Crystal record: Sc2AlPAs2 (P-6m2)

This crystal was modelled from Sc2GaPAs2 (P-6m2; itself a randomly generated crystal) by replacing Ga by Al.

We optimised the atoms and lattice with plane-wave PBEsol in VASP, keeping the symmetry. For comparison we relaxed it with the machine-learned potential SevenNet-l3i5.

Computing times, on virtual CPUs of a shared server
Method | k-points | One run
PBEsol (VASP) | 11×11×4 | 1.7 min on 1 CPU
SevenNet-l3i5 | n/a | under 1 s on 1 CPU
One run is the wall time to compute the 6-atom cell from scratch, at fixed geometry with those k-points, plus any analysis of its bands, orbitals and charges, which differs between methods.

The formation energy's elemental references include orthorhombic P.

Band gap (eV): PBEsol gives 0.24
Formation energy (eV/atom): PBEsol gives −0.554, SevenNet-l3i5 gives −0.657
Volume per atom (Å³): PBEsol gives 26.26, SevenNet-l3i5 gives 30.24

At 0 K, SevenNet-l3i5 finds almost no stiffness against one strain.

The crystal is hexagonal (P-6m2). Its primitive cell in extended XYZ format, in Å:
6
Lattice="4.396 0 0 -2.198 3.807 0 0 0 9.4145" pbc="T T T"
P 0 0 4.707
Sc 0 0 7.185
Sc 0 0 2.23
Al 2.198 1.269 4.707
As 2.198 1.269 7.539
As 2.198 1.269 1.875

Sc has 3 As at 2.56 and 1 P at 2.48 Å; Al has 2 As at 2.83 and 3 P at 2.54 Å.